Relaxed structures: Na2MgSiSe4

In Na2MgSiSe4, every Se atom was replaced by S or Te. Each began in the structure of Na2MgSiSe4, and the atoms and the lattice relaxed within its symmetry.

Na2MgSiSe4 (I-42m), relaxed in HSE06 (our DFT code):
{"group": "I-42m", "cell": {"a": 7.577, "c": 6.537}, "sites": [["Mg", "2a", 0, 0, 0], ["Na", "4c", 0, 0.5, 0], ["Se", "8i", 0.1692, 0.1692, 0.7133], ["Si", "2b", 0, 0, 0.5]]}

Na2MgSiSe4 (I-42m), relaxed in LDA+SOC (our DFT code):
{"group": "I-42m", "cell": {"a": 7.338, "c": 6.427}, "sites": [["Mg", "2a", 0, 0, 0], ["Na", "4c", 0, 0.5, 0], ["Se", "8i", 0.1752, 0.1752, 0.7151], ["Si", "2b", 0, 0, 0.5]]}

Na2MgSiSe4 (I-42m), relaxed in r2SCAN+D4 (VASP):
{"group": "I-42m", "cell": {"a": 7.5, "c": 6.507}, "sites": [["Mg", "2a", 0, 0, 0], ["Na", "4c", 0, 0.5, 0], ["Se", "8i", 0.1711, 0.1711, 0.7145], ["Si", "2b", 0, 0, 0.5]]}

Na2MgSiSe4 (I-42m), relaxed in vdW-DF2 (SIESTA):
{"group": "I-42m", "cell": {"a": 7.786, "c": 6.737}, "sites": [["Mg", "2a", 0, 0, 0], ["Na", "4c", 0, 0.5, 0], ["Se", "8i", 0.1701, 0.1701, 0.7169], ["Si", "2b", 0, 0, 0.5]]}

Na2MgSiS4 (I-42m), relaxed in HSE06 (our DFT code):
{"group": "I-42m", "cell": {"a": 7.211, "c": 6.249}, "sites": [["Mg", "2a", 0, 0, 0], ["Na", "4c", 0, 0.5, 0], ["S", "8i", 0.1656, 0.1656, 0.7099], ["Si", "2b", 0, 0, 0.5]]}

Na2MgSiS4 (I-42m), relaxed in LDA+SOC (our DFT code):
{"group": "I-42m", "cell": {"a": 6.987, "c": 6.157}, "sites": [["Mg", "2a", 0, 0, 0], ["Na", "4c", 0, 0.5, 0], ["S", "8i", 0.1714, 0.1714, 0.7112], ["Si", "2b", 0, 0, 0.5]]}

Na2MgSiS4 (I-42m), relaxed in r2SCAN+D4 (VASP):
{"group": "I-42m", "cell": {"a": 7.115, "c": 6.212}, "sites": [["Mg", "2a", 0, 0, 0], ["Na", "4c", 0, 0.5, 0], ["S", "8i", 0.1679, 0.1679, 0.7107], ["Si", "2b", 0, 0, 0.5]]}

Na2MgSiS4 (I-42m), relaxed in vdW-DF2 (SIESTA):
{"group": "I-42m", "cell": {"a": 7.351, "c": 6.399}, "sites": [["Mg", "2a", 0, 0, 0], ["Na", "4c", 0, 0.5, 0], ["S", "8i", 0.1671, 0.1671, 0.7126], ["Si", "2b", 0, 0, 0.5]]}

Na2MgSiTe4 (I-42m), relaxed in PBEsol (VASP):
{"group": "I-42m", "cell": {"a": 8.059, "c": 6.96}, "sites": [["Mg", "2a", 0, 0, 0], ["Na", "4c", 0, 0.5, 0], ["Si", "2b", 0, 0, 0.5], ["Te", "8i", 0.1783, 0.1783, 0.7192]]}

Na2MgSiTe4 (I-42m), relaxed in r2SCAN (our DFT code):
{"group": "I-42m", "cell": {"a": 8.225, "c": 7.041}, "sites": [["Mg", "2a", 0, 0, 0], ["Na", "4c", 0, 0.5, 0], ["Si", "2b", 0, 0, 0.5], ["Te", "8i", 0.1732, 0.1732, 0.7185]]}

Na2MgSiTe4 (I-42m), relaxed in LDA+SOC (our DFT code):
{"group": "I-42m", "cell": {"a": 7.945, "c": 6.888}, "sites": [["Mg", "2a", 0, 0, 0], ["Na", "4c", 0, 0.5, 0], ["Si", "2b", 0, 0, 0.5], ["Te", "8i", 0.1798, 0.1798, 0.7203]]}

Na2MgSiTe4 (I-42m), relaxed in r2SCAN+D4 (VASP):
{"group": "I-42m", "cell": {"a": 8.15, "c": 7.004}, "sites": [["Mg", "2a", 0, 0, 0], ["Na", "4c", 0, 0.5, 0], ["Si", "2b", 0, 0, 0.5], ["Te", "8i", 0.1748, 0.1748, 0.7193]]}

Na2MgSiTe4 (I-42m), relaxed in vdW-DF2 (SIESTA):
{"group": "I-42m", "cell": {"a": 8.499, "c": 7.269}, "sites": [["Mg", "2a", 0, 0, 0], ["Na", "4c", 0, 0.5, 0], ["Si", "2b", 0, 0, 0.5], ["Te", "8i", 0.1732, 0.1732, 0.7215]]}

Na2MgSiTe4 (I-42m), held on the lattice of Na2MgSiSe4, relaxed in HSE06 (our DFT code):
{"group": "I-42m", "cell": {"a": 7.577, "c": 6.537}, "sites": [["Mg", "2a", 0, 0, 0], ["Na", "4c", 0, 0.5, 0], ["Si", "2b", 0, 0, 0.5], ["Te", "8i", 0.1878, 0.1878, 0.724]]}

Na2MgSiTe4 (I-42m), held on the lattice of Na2MgSiSe4, relaxed in PBEsol (VASP):
{"group": "I-42m", "cell": {"a": 7.459, "c": 6.499}, "sites": [["Mg", "2a", 0, 0, 0], ["Na", "4c", 0, 0.5, 0], ["Si", "2b", 0, 0, 0.5], ["Te", "8i", 0.1926, 0.1926, 0.7257]]}

Na2MgSiTe4 (I-42m), held on the lattice of Na2MgSiSe4, relaxed in r2SCAN (our DFT code):
{"group": "I-42m", "cell": {"a": 7.567, "c": 6.534}, "sites": [["Mg", "2a", 0, 0, 0], ["Na", "4c", 0, 0.5, 0], ["Si", "2b", 0, 0, 0.5], ["Te", "8i", 0.1879, 0.1879, 0.7249]]}

Na2MgSiTe4 (I-42m), held on the lattice of Na2MgSiSe4, relaxed in LDA+SOC (our DFT code):
{"group": "I-42m", "cell": {"a": 7.338, "c": 6.427}, "sites": [["Mg", "2a", 0, 0, 0], ["Na", "4c", 0, 0.5, 0], ["Si", "2b", 0, 0, 0.5], ["Te", "8i", 0.194, 0.194, 0.7268]]}

Na2MgSiTe4 (I-42m), held on the lattice of Na2MgSiSe4, relaxed in r2SCAN+D4 (VASP):
{"group": "I-42m", "cell": {"a": 7.5, "c": 6.507}, "sites": [["Mg", "2a", 0, 0, 0], ["Na", "4c", 0, 0.5, 0], ["Si", "2b", 0, 0, 0.5], ["Te", "8i", 0.1894, 0.1894, 0.7255]]}

Na2MgSiTe4 (I-42m), held on the lattice of Na2MgSiSe4, relaxed in vdW-DF2 (SIESTA):
{"group": "I-42m", "cell": {"a": 7.786, "c": 6.737}, "sites": [["Mg", "2a", 0, 0, 0], ["Na", "4c", 0, 0.5, 0], ["Si", "2b", 0, 0, 0.5], ["Te", "8i", 0.187, 0.187, 0.7271]]}
